Relaxed point defects in Ti2Hf6N9 (Immm)

Each is one defect in a periodic cell, named by the atoms that it adds and removes. Nearby atoms may have rearranged, and its site needn't be the most stable one. Unless it was free, the lattice is the bulk crystal's, which may come from another functional.

One interstitial He atom (HeHf18N27Ti6), relaxed in r2SCAN with the lattice free:
52
Lattice="0 0 -9.3899 6.6793 4.7668 4.695 6.6793 -4.7668 -4.695" pbc="T T T"
Hf 4.674 -3.197 -12.495
Hf 8.771 -3.197 -12.495
N 4.495 -1.604 -10.927
N 8.95 -1.604 -10.927
Hf 4.674 -3.197 -9.36
Hf 8.771 -3.197 -9.36
N 6.723 -2.884 -9.357
N 2.303 -0.001 -9.362
Hf 4.576 -0.001 -9.363
N 6.723 -0.001 -9.366
Hf 8.869 -0.001 -9.363
N 11.143 -0.001 -9.362
N 4.495 -1.606 -7.798
N 8.95 -1.606 -7.798
Ti 6.723 -1.497 -7.799
Ti 6.723 1.496 -7.799
N 4.495 1.605 -7.798
N 8.95 1.605 -7.798
Hf 4.685 -3.203 -6.232
Hf 8.76 -3.203 -6.232
N 6.723 -2.892 -6.232
He 0.043 -0.001 -6.232
N 2.337 -0.001 -6.232
Hf 4.576 -0.001 -6.232
N 6.723 -0.001 -6.232
Hf 8.87 -0.001 -6.232
N 11.109 -0.001 -6.232
N 6.723 2.891 -6.232
Hf 4.685 3.201 -6.232
Hf 8.76 3.201 -6.232
N 4.495 -1.606 -4.667
N 8.95 -1.606 -4.667
Ti 6.723 -1.497 -4.666
Ti 6.723 1.496 -4.666
N 4.495 1.605 -4.667
N 8.95 1.605 -4.667
N 6.723 -2.884 -3.108
N 2.303 -0.001 -3.103
Hf 4.576 -0.001 -3.102
N 6.723 -0.001 -3.098
Hf 8.869 -0.001 -3.102
N 11.143 -0.001 -3.103
N 6.723 2.883 -3.108
Hf 4.674 3.195 -3.105
Hf 8.771 3.195 -3.105
Ti 6.723 -1.501 -1.537
Ti 6.723 1.499 -1.537
N 4.495 1.603 -1.537
N 8.95 1.603 -1.537
N 6.723 2.883 0.033
Hf 4.674 3.195 0.03
Hf 8.771 3.195 0.03
